Relaxed structures from a DFT study of the hcp Ru(0001) / 7.1 Cl atoms per nm² / fcc Rh(111) junction

They can include metastable forms and reference structures, such as a clean host or a free molecule. Learned potentials proposed many of the starting structures, and made any amorphous part.

The stack (Cl4Rh49Ru45), relaxed in r2SCAN under constraints:
98
Lattice="8.0875 0 0 -4.0438 7.004 0 0 0 35" pbc="T T F"
Ru 0 1.556 6.5
Ru 2.696 1.556 6.5
Ru 5.392 1.556 6.5
Ru -1.348 3.891 6.5
Ru 1.348 3.891 6.5
Ru 4.044 3.891 6.5
Ru -2.696 6.226 6.5
Ru 0 6.226 6.5
Ru 2.696 6.226 6.5
Ru 0 0 8.635
Ru 2.696 0 8.635
Ru 5.392 0 8.635
Ru -1.348 2.335 8.635
Ru 1.348 2.335 8.635
Ru 4.044 2.335 8.635
Ru -2.696 4.669 8.635
Ru 0 4.669 8.635
Ru 2.696 4.669 8.635
Ru 0.002 1.556 10.761
Ru 2.694 1.554 10.764
Ru 5.389 1.556 10.771
Ru -1.349 3.891 10.767
Ru 1.348 3.886 10.759
Ru 4.043 3.891 10.779
Ru -2.696 6.232 10.764
Ru -0.005 6.228 10.753
Ru 2.698 6.232 10.761
Ru 8.082 0 12.922
Ru 1.354 2.332 12.927
Ru 4.039 2.324 12.928
Ru 6.736 2.331 12.91
Ru -2.693 4.684 12.918
Ru 0.012 4.677 12.914
Ru 2.684 4.679 12.901
Ru -1.336 7 12.918
Ru 1.344 6.995 12.931
Ru 5.4 1.541 15.009
Ru -0.005 1.567 14.975
Ru 2.686 1.557 15.015
Ru -1.344 3.901 14.962
Ru 1.355 3.893 14.982
Ru 4.025 3.909 14.955
Ru -2.708 6.233 14.997
Ru 2.685 6.237 15.002
Ru 0.02 6.199 15.05
Cl 5.392 3.177 16.801
Rh -1.211 6.844 17.215
Cl -0.116 2.119 17.32
Cl 2.762 2.25 17.334
Rh 0.051 4.553 17.269
Rh 2.623 4.708 17.272
Cl -3.474 6.133 17.307
Rh 1.345 6.944 17.262
Rh -0.007 6.187 19.519
Rh -0.053 1.546 19.614
Rh 2.672 1.541 19.588
Rh 5.356 1.519 19.564
Rh -1.382 3.886 19.587
Rh 1.313 3.896 19.59
Rh 4.01 3.884 19.606
Rh -2.73 6.19 19.577
Rh 2.634 6.219 19.563
Rh -1.387 6.987 21.727
Rh 4.002 6.989 21.743
Rh 1.313 2.32 21.755
Rh 4.008 2.32 21.758
Rh 6.694 2.319 21.751
Rh -0.04 4.656 21.757
Rh 2.658 4.652 21.765
Rh 5.352 4.652 21.758
Rh 1.305 6.991 21.751
Rh 1.313 0.755 23.946
Rh 4.009 0.758 23.944
Rh 6.705 0.759 23.946
Rh -0.038 3.09 23.947
Rh 2.661 3.092 23.95
Rh 5.354 3.093 23.948
Rh -1.384 5.425 23.945
Rh 1.311 5.43 23.93
Rh 4.011 5.426 23.949
Rh -0.036 1.536 26.118
Rh 2.659 1.536 26.118
Rh 5.355 1.536 26.118
Rh -1.384 3.87 26.118
Rh 1.312 3.87 26.118
Rh 4.007 3.87 26.118
Rh -2.732 6.205 26.118
Rh -0.036 6.205 26.118
Rh 2.659 6.205 26.118
Rh 1.312 2.314 28.308
Rh 4.007 2.314 28.308
Rh 6.703 2.314 28.308
Rh -0.036 4.649 28.308
Rh 2.659 4.649 28.308
Rh 5.355 4.649 28.308
Rh -1.384 6.983 28.308
Rh 1.312 6.983 28.308
Rh 4.007 6.983 28.308

The stack (Cl4Rh47Ru46), relaxed in r2SCAN under constraints:
97
Lattice="8.0875 0 0 -4.0438 7.004 0 0 0 35" pbc="T T F"
Ru 0 1.556 6.5
Ru 2.696 1.556 6.5
Ru 5.392 1.556 6.5
Ru -1.348 3.891 6.5
Ru 1.348 3.891 6.5
Ru 4.044 3.891 6.5
Ru -2.696 6.226 6.5
Ru 0 6.226 6.5
Ru 2.696 6.226 6.5
Ru 0 0 8.635
Ru 2.696 0 8.635
Ru 5.392 0 8.635
Ru -1.348 2.335 8.635
Ru 1.348 2.335 8.635
Ru 4.044 2.335 8.635
Ru -2.696 4.669 8.635
Ru 0 4.669 8.635
Ru 2.696 4.669 8.635
Ru 0 1.557 10.761
Ru 2.696 1.557 10.764
Ru 5.391 1.556 10.752
Ru -1.347 3.889 10.76
Ru 1.348 3.891 10.772
Ru 4.043 3.889 10.763
Ru -2.695 6.226 10.761
Ru 0 6.225 10.763
Ru 2.695 6.225 10.763
Ru 0.005 0.002 12.914
Ru 2.695 -0.001 12.921
Ru 5.388 0.013 12.913
Ru 1.349 2.319 12.921
Ru 4.052 2.326 12.914
Ru 6.728 2.328 12.912
Ru -2.691 4.675 12.915
Ru -0.012 4.677 12.921
Ru 2.708 4.676 12.916
Ru 1.35 3.89 14.913
Ru -0.017 1.556 14.992
Ru 2.705 1.551 15.022
Ru 5.392 1.555 15.01
Ru -1.357 3.876 14.991
Ru 4.054 3.883 14.987
Ru -2.697 6.225 15.039
Ru 0.003 6.235 15.021
Ru 2.693 6.236 14.987
Cl -0.163 3.019 16.965
Cl 2.895 3.013 16.975
Cl 1.361 5.669 16.976
Rh -2.679 4.771 17.188
Ru -1.474 6.931 17.195
Rh -3.95 6.968 17.186
Cl 5.415 1.57 17.502
Rh 1.373 0.81 19.357
Rh 4.024 0.767 19.363
Rh 6.803 0.776 19.402
Rh 0.026 3.129 19.389
Rh 2.726 3.134 19.392
Rh 5.421 3.17 19.403
Rh -1.309 5.454 19.357
Rh 1.38 5.464 19.394
Rh 4.06 5.458 19.389
Rh 2.736 0.024 21.544
Rh 0.022 0.023 21.551
Rh 5.42 0.013 21.581
Rh -1.314 2.354 21.588
Rh 1.378 2.358 21.556
Rh 4.068 2.353 21.581
Rh -2.666 4.676 21.552
Rh 0.034 4.685 21.556
Rh 2.717 4.682 21.558
Rh 0.031 1.572 23.756
Rh 2.722 1.571 23.753
Rh 5.42 1.574 23.761
Rh -1.321 3.912 23.756
Rh 1.377 3.91 23.767
Rh 4.073 3.912 23.758
Rh -2.668 6.244 23.756
Rh 0.024 6.244 23.754
Rh 2.726 6.244 23.758
Rh 1.376 0.798 25.93
Rh 4.072 0.798 25.93
Rh 6.768 0.798 25.93
Rh 0.028 3.133 25.93
Rh 2.724 3.133 25.93
Rh 5.42 3.133 25.93
Rh -1.32 5.467 25.93
Rh 1.376 5.467 25.93
Rh 4.072 5.467 25.93
Rh 0.028 0.02 28.12
Rh 2.724 0.02 28.12
Rh 5.42 0.02 28.12
Rh -1.32 2.355 28.12
Rh 1.376 2.355 28.12
Rh 4.072 2.355 28.12
Rh -2.668 4.689 28.12
Rh 0.028 4.689 28.12
Rh 2.724 4.689 28.12

The stack (Cl4Rh47Ru46), relaxed in r2SCAN under constraints:
97
Lattice="8.0875 0 0 -4.0438 7.004 0 0 0 35" pbc="T T F"
Ru 0 1.556 6.5
Ru 2.696 1.556 6.5
Ru 5.392 1.556 6.5
Ru -1.348 3.891 6.5
Ru 1.348 3.891 6.5
Ru 4.044 3.891 6.5
Ru -2.696 6.226 6.5
Ru 0 6.226 6.5
Ru 2.696 6.226 6.5
Ru 0 0 8.635
Ru 2.696 0 8.635
Ru 5.392 0 8.635
Ru -1.348 2.335 8.635
Ru 1.348 2.335 8.635
Ru 4.044 2.335 8.635
Ru -2.696 4.669 8.635
Ru 0 4.669 8.635
Ru 2.696 4.669 8.635
Ru 0 1.556 10.779
Ru 2.698 1.554 10.761
Ru 5.392 1.556 10.758
Ru -1.348 3.89 10.78
Ru 1.348 3.89 10.779
Ru 4.045 3.887 10.756
Ru -2.693 6.226 10.756
Ru 0 6.225 10.758
Ru 2.696 6.225 10.752
Ru 5.39 0 12.91
Ru 1.359 2.327 12.911
Ru 4.049 2.331 12.913
Ru 6.731 2.331 12.918
Ru -0.002 4.679 12.918
Ru 2.707 4.674 12.92
Ru 5.386 4.673 12.933
Ru -1.342 7.001 12.912
Ru 4.045 6.991 12.921
Ru 0.006 1.542 14.974
Ru 2.705 1.549 14.989
Ru 5.389 1.545 14.988
Ru -1.362 3.898 15.008
Ru 1.362 3.89 14.972
Ru 4.041 3.862 15.023
Ru -2.672 6.241 15.022
Ru 0.007 6.233 14.991
Ru 2.674 6.236 15.001
Cl 0.008 3.11 16.868
Rh 2.773 4.726 17.142
Ru 5.243 4.755 17.115
Rh 4.032 6.907 17.142
Cl 2.518 1.667 17.423
Cl 5.584 1.667 17.418
Cl 0.006 6.011 17.421
Rh 4.039 5.452 19.334
Rh 1.323 0.781 19.393
Rh 6.752 0.776 19.403
Rh -0.006 3.119 19.417
Rh 2.684 3.137 19.399
Rh 5.388 3.144 19.365
Rh -1.375 5.438 19.362
Rh 1.359 5.441 19.405
Rh 4.041 0.781 19.516
Rh -0.001 0.011 21.548
Rh -2.689 4.667 21.536
Rh 2.689 4.668 21.549
Rh 2.687 0 21.607
Rh 5.391 0.003 21.613
Rh -1.345 2.345 21.591
Rh 1.336 2.343 21.591
Rh 4.042 2.342 21.607
Rh -0.005 4.666 21.59
Rh -0.004 1.559 23.775
Rh 2.692 1.563 23.781
Rh 5.389 1.564 23.781
Rh -1.356 3.9 23.773
Rh 1.347 3.899 23.775
Rh 4.041 3.902 23.772
Rh -2.704 6.229 23.772
Rh -0.004 6.231 23.782
Rh 2.697 6.229 23.775
Rh 1.344 0.786 25.947
Rh 4.04 0.786 25.947
Rh 6.736 0.786 25.947
Rh -0.004 3.12 25.947
Rh 2.692 3.12 25.947
Rh 5.388 3.12 25.947
Rh -1.352 5.455 25.947
Rh 1.344 5.455 25.947
Rh 4.04 5.455 25.947
Rh -0.004 0.007 28.137
Rh 2.692 0.007 28.137
Rh 5.388 0.007 28.137
Rh -1.352 2.342 28.137
Rh 1.344 2.342 28.137
Rh 4.04 2.342 28.137
Rh -2.7 4.677 28.137
Rh -0.004 4.677 28.137
Rh 2.692 4.677 28.137

The stack (Cl4Rh48Ru46), relaxed in r2SCAN under constraints:
98
Lattice="8.0875 0 0 -4.0438 7.004 0 0 0 35" pbc="T T F"
Ru 0 1.556 6.5
Ru 2.696 1.556 6.5
Ru 5.392 1.556 6.5
Ru -1.348 3.891 6.5
Ru 1.348 3.891 6.5
Ru 4.044 3.891 6.5
Ru -2.696 6.226 6.5
Ru 0 6.226 6.5
Ru 2.696 6.226 6.5
Ru 0 0 8.635
Ru 2.696 0 8.635
Ru 5.392 0 8.635
Ru -1.348 2.335 8.635
Ru 1.348 2.335 8.635
Ru 4.044 2.335 8.635
Ru -2.696 4.669 8.635
Ru 0 4.669 8.635
Ru 2.696 4.669 8.635
Ru 2.698 1.548 10.762
Ru 0 1.555 10.782
Ru 5.39 1.555 10.767
Ru -1.347 3.89 10.783
Ru 1.346 3.886 10.773
Ru 4.048 3.888 10.762
Ru -2.689 6.229 10.751
Ru -0.005 6.226 10.764
Ru 2.695 6.227 10.759
Ru -1.346 2.333 12.932
Ru 1.35 2.326 12.929
Ru 4.035 2.348 12.92
Ru 0.008 4.666 12.921
Ru 2.706 4.672 12.879
Ru 5.385 4.676 12.926
Ru -1.346 7.002 12.924
Ru 1.352 6.99 12.921
Ru 4.032 6.991 12.915
Ru 5.369 1.55 14.942
Ru -0.029 1.596 15.027
Ru 2.706 1.556 14.979
Ru -1.326 3.84 15.002
Ru 1.338 3.864 14.985
Ru 4.071 3.894 15.011
Ru -2.696 6.248 14.973
Ru 0.014 6.208 14.977
Ru 2.686 6.218 15.019
Ru 7.598 0.252 17.25
Cl 2.411 2.077 17.341
Rh 0.076 3.017 17.325
Rh 5.467 3.768 17.337
Rh 2.779 4.647 17.262
Cl 0.427 5.579 17.335
Cl 5.501 1.429 17.361
Cl -2.538 6.085 17.383
Rh 0.035 1.501 19.628
Rh 2.769 6.168 19.625
Rh 2.742 1.519 19.692
Rh 5.429 1.498 19.746
Rh -1.293 3.815 19.675
Rh 1.405 3.833 19.705
Rh 4.098 3.863 19.673
Rh 0.069 6.152 19.697
Rh -2.629 6.176 19.751
Rh -1.293 2.277 21.869
Rh 1.394 2.277 21.863
Rh 4.09 2.287 21.861
Rh -2.64 4.607 21.869
Rh 0.054 4.611 21.868
Rh 2.748 4.617 21.857
Rh 1.407 6.942 21.859
Rh -3.997 6.954 21.854
Rh -1.28 6.957 21.852
Rh 1.399 0.721 24.047
Rh 4.098 0.723 24.058
Rh 6.793 0.726 24.052
Rh 0.058 3.059 24.055
Rh 2.749 3.058 24.06
Rh 5.448 3.056 24.055
Rh -1.294 5.391 24.051
Rh 1.403 5.392 24.063
Rh 4.097 5.393 24.061
Rh 0.054 1.498 26.228
Rh 2.75 1.498 26.228
Rh 5.446 1.498 26.228
Rh -1.294 3.833 26.228
Rh 1.402 3.833 26.228
Rh 4.098 3.833 26.228
Rh -2.642 6.167 26.228
Rh 0.054 6.167 26.228
Rh 2.75 6.167 26.228
Rh -1.294 2.276 28.419
Rh 1.402 2.276 28.419
Rh 4.098 2.276 28.419
Rh -2.642 4.611 28.419
Rh 0.054 4.611 28.419
Rh 2.75 4.611 28.419
Rh -3.989 6.946 28.419
Rh -1.294 6.946 28.419
Rh 1.402 6.946 28.419

One of the parted halves (Cl4Rh3Ru45), relaxed in r2SCAN with the first 18 atoms held:
52
Lattice="8.0875 0 0 -4.0438 7.004 0 0 0 35" pbc="T T F"
Ru 0 1.556 6.5
Ru 2.696 1.556 6.5
Ru 5.392 1.556 6.5
Ru -1.348 3.891 6.5
Ru 1.348 3.891 6.5
Ru 4.044 3.891 6.5
Ru -2.696 6.226 6.5
Ru 0 6.226 6.5
Ru 2.696 6.226 6.5
Ru 0 0 8.635
Ru 2.696 0 8.635
Ru 5.392 0 8.635
Ru -1.348 2.335 8.635
Ru 1.348 2.335 8.635
Ru 4.044 2.335 8.635
Ru -2.696 4.669 8.635
Ru 0 4.669 8.635
Ru 2.696 4.669 8.635
Ru 0.001 1.56 10.765
Ru 2.694 1.564 10.756
Ru 5.4 1.553 10.756
Ru -1.345 3.887 10.765
Ru 1.344 3.889 10.764
Ru 4.048 3.893 10.781
Ru -2.7 6.227 10.782
Ru -0.006 6.219 10.756
Ru 2.697 6.221 10.782
Ru -0.005 0.01 12.931
Ru 2.693 0.013 12.909
Ru -1.336 2.334 12.938
Ru 1.343 2.345 12.938
Ru 4.056 2.331 12.909
Ru -2.685 4.669 12.93
Ru -0.006 4.662 12.938
Ru 2.691 4.659 12.93
Ru 1.34 6.996 12.91
Ru 0.01 1.53 15.017
Ru 5.437 1.534 14.985
Ru 2.692 1.603 14.984
Ru -1.375 3.894 15.016
Ru 1.365 3.913 15.016
Ru 4.055 3.908 14.964
Ru -2.716 6.224 14.965
Ru -0.039 6.201 14.983
Ru 2.708 6.206 14.965
Rh 2.655 0.176 17.066
Rh 4.215 2.283 17.066
Rh 1.22 6.886 17.067
Cl 0.43 0.997 17.381
Cl -2.046 3.795 17.379
Cl 1.615 4.548 17.379
Cl 4.045 0.78 19.037

One of the parted halves (Cl3Rh3Ru45), relaxed in r2SCAN with the first 18 atoms held:
51
Lattice="8.0875 0 0 -4.0438 7.004 0 0 0 35" pbc="T T F"
Ru 0 1.556 6.5
Ru 2.696 1.556 6.5
Ru 5.392 1.556 6.5
Ru -1.348 3.891 6.5
Ru 1.348 3.891 6.5
Ru 4.044 3.891 6.5
Ru -2.696 6.226 6.5
Ru 0 6.226 6.5
Ru 2.696 6.226 6.5
Ru 0 0 8.635
Ru 2.696 0 8.635
Ru 5.392 0 8.635
Ru -1.348 2.335 8.635
Ru 1.348 2.335 8.635
Ru 4.044 2.335 8.635
Ru -2.696 4.669 8.635
Ru 0 4.669 8.635
Ru 2.696 4.669 8.635
Ru 0.002 1.559 10.766
Ru 2.693 1.564 10.76
Ru 5.4 1.554 10.76
Ru -1.345 3.887 10.766
Ru 1.344 3.889 10.766
Ru 4.047 3.893 10.779
Ru -2.7 6.226 10.78
Ru -0.005 6.218 10.759
Ru 2.698 6.221 10.78
Ru -0.004 0.013 12.931
Ru 2.696 0.009 12.91
Ru -1.334 2.335 12.941
Ru 1.34 2.344 12.941
Ru 4.053 2.329 12.909
Ru -2.681 4.664 12.93
Ru -0.004 4.658 12.94
Ru 2.687 4.657 12.931
Ru 1.341 6.998 12.909
Ru 4.051 3.897 14.945
Ru -2.704 6.224 14.945
Ru 2.701 6.212 14.945
Ru 0.013 1.528 15.02
Ru 5.423 1.526 14.993
Ru 2.705 1.593 14.991
Ru -1.376 3.891 15.017
Ru 1.364 3.913 15.019
Ru -0.038 6.216 14.989
Rh 2.704 0.171 17.091
Rh 4.184 2.24 17.092
Rh 1.196 6.93 17.093
Cl 0.471 0.925 17.402
Cl -2.132 3.792 17.4
Cl 1.66 4.623 17.401

One of the parted halves (ClRh45), relaxed in r2SCAN with the first 18 atoms held:
46
Lattice="8.0875 0 0 -4.0438 7.004 0 0 0 35" pbc="T T F"
Rh -0.005 1.561 26.114
Rh 2.691 1.561 26.114
Rh 5.387 1.561 26.114
Rh -1.353 3.896 26.114
Rh 1.343 3.896 26.114
Rh 4.039 3.896 26.114
Rh -2.7 6.231 26.114
Rh -0.005 6.231 26.114
Rh 2.691 6.231 26.114
Rh 1.343 0.783 28.304
Rh 4.039 0.783 28.304
Rh 6.735 0.783 28.304
Rh -0.005 3.118 28.304
Rh 2.691 3.118 28.304
Rh 5.387 3.118 28.304
Rh -1.353 5.452 28.304
Rh 1.343 5.452 28.304
Rh 4.039 5.452 28.304
Cl 5.386 0.002 17.739
Rh 0.02 1.571 19.611
Rh 2.666 1.571 19.611
Rh 5.387 1.608 19.568
Rh -1.354 3.894 19.604
Rh 1.343 3.865 19.61
Rh 4.039 3.894 19.604
Rh -2.701 6.225 19.604
Rh -0.048 6.204 19.567
Rh 2.734 6.205 19.567
Rh 5.387 3.101 21.725
Rh -1.34 5.457 21.724
Rh 4.025 5.457 21.724
Rh 1.343 0.781 21.752
Rh 4.042 0.779 21.757
Rh 6.732 0.779 21.757
Rh -0.005 3.115 21.752
Rh 2.691 3.115 21.752
Rh 1.343 5.454 21.756
Rh 5.387 0.003 23.938
Rh 1.343 2.338 23.938
Rh 4.042 2.345 23.93
Rh 6.732 2.345 23.93
Rh -0.011 4.672 23.931
Rh 2.697 4.673 23.931
Rh -1.357 7.003 23.931
Rh 4.043 7.003 23.931
Rh 5.387 4.673 23.963

One of the parted halves (Cl2Rh3Ru45), relaxed in r2SCAN with the first 18 atoms held:
50
Lattice="8.0875 0 0 -4.0438 7.004 0 0 0 35" pbc="T T F"
Ru 0 1.556 6.5
Ru 2.696 1.556 6.5
Ru 5.392 1.556 6.5
Ru -1.348 3.891 6.5
Ru 1.348 3.891 6.5
Ru 4.044 3.891 6.5
Ru -2.696 6.226 6.5
Ru 0 6.226 6.5
Ru 2.696 6.226 6.5
Ru 0 0 8.635
Ru 2.696 0 8.635
Ru 5.392 0 8.635
Ru -1.348 2.335 8.635
Ru 1.348 2.335 8.635
Ru 4.044 2.335 8.635
Ru -2.696 4.669 8.635
Ru 0 4.669 8.635
Ru 2.696 4.669 8.635
Ru 0.001 1.556 10.761
Ru 2.697 1.56 10.764
Ru 5.396 1.556 10.763
Ru -1.346 3.887 10.753
Ru 1.349 3.888 10.755
Ru 4.047 3.891 10.787
Ru -2.699 6.227 10.782
Ru -0.002 6.224 10.758
Ru 2.698 6.227 10.785
Ru 2.695 0.002 12.906
Ru 8.084 0.004 12.915
Ru -1.34 2.337 12.927
Ru 1.344 2.339 12.93
Ru 4.052 2.342 12.925
Ru -2.688 4.668 12.92
Ru -0.001 4.664 12.922
Ru 2.689 4.669 12.914
Ru 1.345 7 12.917
Ru 0.009 1.553 15.024
Ru 2.659 1.6 14.987
Ru 5.458 1.579 14.994
Ru -1.343 3.888 14.977
Ru 1.346 3.9 14.983
Ru 4.05 3.977 15.018
Ru -2.708 6.198 14.996
Ru -0.027 6.159 15.012
Ru 2.7 6.186 15.013
Rh 4.095 2.415 16.914
Rh 5.32 0.002 16.976
Rh 2.671 0.131 17.027
Cl 0.429 1.017 17.411
Cl 4.17 0.946 18.91

One of the parted halves (Cl2Rh45), relaxed in r2SCAN with the first 18 atoms held:
47
Lattice="8.0875 0 0 -4.0438 7.004 0 0 0 35" pbc="T T F"
Rh -0.005 1.561 26.114
Rh 2.691 1.561 26.114
Rh 5.387 1.561 26.114
Rh -1.353 3.896 26.114
Rh 1.343 3.896 26.114
Rh 4.039 3.896 26.114
Rh -2.7 6.231 26.114
Rh -0.005 6.231 26.114
Rh 2.691 6.231 26.114
Rh 1.343 0.783 28.304
Rh 4.039 0.783 28.304
Rh 6.735 0.783 28.304
Rh -0.005 3.118 28.304
Rh 2.691 3.118 28.304
Rh 5.387 3.118 28.304
Rh -1.353 5.452 28.304
Rh 1.343 5.452 28.304
Rh 4.039 5.452 28.304
Cl 6.735 2.335 17.726
Cl -1.352 7.001 17.731
Rh 0.01 1.55 19.59
Rh 2.691 1.604 19.576
Rh 5.372 1.55 19.59
Rh -1.353 3.91 19.59
Rh 1.366 3.906 19.615
Rh 4.016 3.906 19.615
Rh -2.743 6.205 19.575
Rh 0.037 6.205 19.575
Rh 2.691 6.199 19.613
Rh 1.332 0.786 21.736
Rh 4.05 0.786 21.736
Rh 2.691 3.101 21.731
Rh -1.353 5.438 21.735
Rh 1.33 5.456 21.73
Rh 4.052 5.456 21.731
Rh 6.735 0.782 21.762
Rh -0.006 3.114 21.764
Rh 5.388 3.115 21.764
Rh 1.35 2.339 23.93
Rh 4.032 2.339 23.93
Rh 6.735 2.337 23.943
Rh -0.002 4.679 23.93
Rh 5.384 4.679 23.93
Rh 1.342 7.002 23.931
Rh 4.041 7.002 23.931
Rh 2.691 0.003 23.963
Rh 2.691 4.672 23.966

One of the parted halves (Cl4Rh3Ru45), relaxed in r2SCAN with the first 18 atoms held:
52
Lattice="8.0875 0 0 -4.0438 7.004 0 0 0 35" pbc="T T F"
Ru 0 1.556 6.5
Ru 2.696 1.556 6.5
Ru 5.392 1.556 6.5
Ru -1.348 3.891 6.5
Ru 1.348 3.891 6.5
Ru 4.044 3.891 6.5
Ru -2.696 6.226 6.5
Ru 0 6.226 6.5
Ru 2.696 6.226 6.5
Ru 0 0 8.635
Ru 2.696 0 8.635
Ru 5.392 0 8.635
Ru -1.348 2.335 8.635
Ru 1.348 2.335 8.635
Ru 4.044 2.335 8.635
Ru -2.696 4.669 8.635
Ru 0 4.669 8.635
Ru 2.696 4.669 8.635
Ru -0.002 1.559 10.765
Ru 2.687 1.553 10.756
Ru 5.393 1.564 10.756
Ru -1.345 3.889 10.764
Ru 1.345 3.887 10.764
Ru 4.039 3.893 10.782
Ru -2.697 6.221 10.782
Ru 0.005 6.219 10.756
Ru 2.699 6.226 10.782
Ru 0.004 0.009 12.931
Ru 5.393 0.012 12.91
Ru -1.345 2.344 12.938
Ru 1.335 2.334 12.938
Ru 4.03 2.33 12.91
Ru 0.004 4.661 12.937
Ru 2.683 4.668 12.93
Ru 5.395 4.658 12.93
Ru -1.341 6.996 12.91
Ru -0.012 1.53 15.017
Ru 2.649 1.535 14.986
Ru 5.394 1.603 14.984
Ru -1.367 3.911 15.015
Ru 1.372 3.894 15.014
Ru 4.032 3.908 14.965
Ru -2.71 6.205 14.966
Ru 0.037 6.199 14.983
Ru 2.715 6.222 14.966
Rh 5.43 0.173 17.066
Rh 3.872 2.281 17.066
Rh -1.22 6.884 17.067
Cl -0.431 0.992 17.38
Cl 2.045 3.796 17.379
Cl -1.619 4.545 17.379
Cl 4.041 0.777 19.037

One of the parted halves (Rh45), relaxed in r2SCAN with the first 18 atoms held:
45
Lattice="8.0875 0 0 -4.0438 7.004 0 0 0 35" pbc="T T F"
Rh -0.005 1.561 26.114
Rh 2.691 1.561 26.114
Rh 5.387 1.561 26.114
Rh -1.353 3.896 26.114
Rh 1.343 3.896 26.114
Rh 4.039 3.896 26.114
Rh -2.7 6.231 26.114
Rh -0.005 6.231 26.114
Rh 2.691 6.231 26.114
Rh 1.343 0.783 28.304
Rh 4.039 0.783 28.304
Rh 6.735 0.783 28.304
Rh -0.005 3.118 28.304
Rh 2.691 3.118 28.304
Rh 5.387 3.118 28.304
Rh -1.353 5.452 28.304
Rh 1.343 5.452 28.304
Rh 4.039 5.452 28.304
Rh -0.005 1.558 19.599
Rh 2.691 1.558 19.599
Rh 5.387 1.558 19.599
Rh -1.353 3.893 19.599
Rh 1.343 3.893 19.599
Rh 4.039 3.892 19.599
Rh -2.701 6.228 19.599
Rh -0.005 6.227 19.599
Rh 2.691 6.227 19.599
Rh 1.343 0.78 21.746
Rh 4.039 0.78 21.746
Rh 6.735 0.78 21.746
Rh -0.005 3.115 21.746
Rh 2.691 3.115 21.746
Rh 5.387 3.115 21.746
Rh -1.353 5.45 21.746
Rh 1.343 5.45 21.746
Rh 4.039 5.45 21.746
Rh 2.691 0.004 23.933
Rh 5.387 0.004 23.933
Rh 8.083 0.004 23.933
Rh 1.343 2.338 23.933
Rh 4.039 2.339 23.933
Rh 6.735 2.339 23.933
Rh -0.005 4.673 23.933
Rh 2.691 4.673 23.933
Rh 5.387 4.673 23.933

One of the parted halves (Cl3Rh3Ru45), relaxed in r2SCAN with the first 18 atoms held:
51
Lattice="8.0875 0 0 -4.0438 7.004 0 0 0 35" pbc="T T F"
Ru 0 1.556 6.5
Ru 2.696 1.556 6.5
Ru 5.392 1.556 6.5
Ru -1.348 3.891 6.5
Ru 1.348 3.891 6.5
Ru 4.044 3.891 6.5
Ru -2.696 6.226 6.5
Ru 0 6.226 6.5
Ru 2.696 6.226 6.5
Ru 0 0 8.635
Ru 2.696 0 8.635
Ru 5.392 0 8.635
Ru -1.348 2.335 8.635
Ru 1.348 2.335 8.635
Ru 4.044 2.335 8.635
Ru -2.696 4.669 8.635
Ru 0 4.669 8.635
Ru 2.696 4.669 8.635
Ru -0.002 1.559 10.766
Ru 2.687 1.555 10.759
Ru 5.395 1.564 10.76
Ru -1.344 3.889 10.766
Ru 1.345 3.887 10.766
Ru 4.04 3.893 10.78
Ru -2.697 6.221 10.78
Ru 0.005 6.219 10.759
Ru 2.7 6.226 10.78
Ru 0.004 0.013 12.931
Ru 5.392 0.01 12.91
Ru -1.34 2.344 12.941
Ru 1.335 2.336 12.941
Ru 4.035 2.33 12.91
Ru -2.687 4.657 12.93
Ru 0.005 4.659 12.94
Ru 2.681 4.665 12.93
Ru -1.34 6.999 12.909
Ru 4.037 3.898 14.944
Ru -2.7 6.213 14.944
Ru 2.705 6.224 14.945
Ru -0.012 1.529 15.018
Ru 2.666 1.527 14.992
Ru 5.383 1.594 14.991
Ru -1.364 3.914 15.018
Ru 1.376 3.891 15.018
Ru 0.037 6.217 14.988
Rh 5.382 0.169 17.092
Rh 3.906 2.239 17.092
Rh -1.196 6.93 17.093
Cl -0.471 0.919 17.399
Cl 2.134 3.791 17.401
Cl -1.66 4.621 17.399

One of the parted halves (ClRh45), relaxed in r2SCAN with the first 18 atoms held:
46
Lattice="8.0875 0 0 -4.0438 7.004 0 0 0 35" pbc="T T F"
Rh -0.005 1.561 26.114
Rh 2.691 1.561 26.114
Rh 5.387 1.561 26.114
Rh -1.353 3.896 26.114
Rh 1.343 3.896 26.114
Rh 4.039 3.896 26.114
Rh -2.7 6.231 26.114
Rh -0.005 6.231 26.114
Rh 2.691 6.231 26.114
Rh 1.343 0.783 28.304
Rh 4.039 0.783 28.304
Rh 6.735 0.783 28.304
Rh -0.005 3.118 28.304
Rh 2.691 3.118 28.304
Rh 5.387 3.118 28.304
Rh -1.353 5.452 28.304
Rh 1.343 5.452 28.304
Rh 4.039 5.452 28.304
Cl 2.692 4.671 17.738
Rh 2.691 1.53 19.61
Rh -0.005 1.559 19.605
Rh 5.387 1.559 19.605
Rh -1.353 3.889 19.604
Rh 1.3 3.869 19.567
Rh 4.082 3.869 19.567
Rh -2.676 6.24 19.611
Rh -0.03 6.24 19.611
Rh 2.691 6.277 19.568
Rh 6.735 0.766 21.724
Rh 0.009 3.122 21.724
Rh 5.373 3.122 21.724
Rh 1.343 0.78 21.752
Rh 4.039 0.78 21.751
Rh 2.691 3.119 21.756
Rh -1.353 5.45 21.752
Rh 1.346 5.448 21.757
Rh 4.036 5.448 21.757
Rh 2.691 0.003 23.938
Rh 5.39 0.01 23.93
Rh 8.08 0.01 23.93
Rh 1.337 2.338 23.931
Rh 4.045 2.338 23.931
Rh -0.009 4.668 23.931
Rh 2.691 4.672 23.937
Rh 5.391 4.668 23.931
Rh 6.735 2.338 23.963
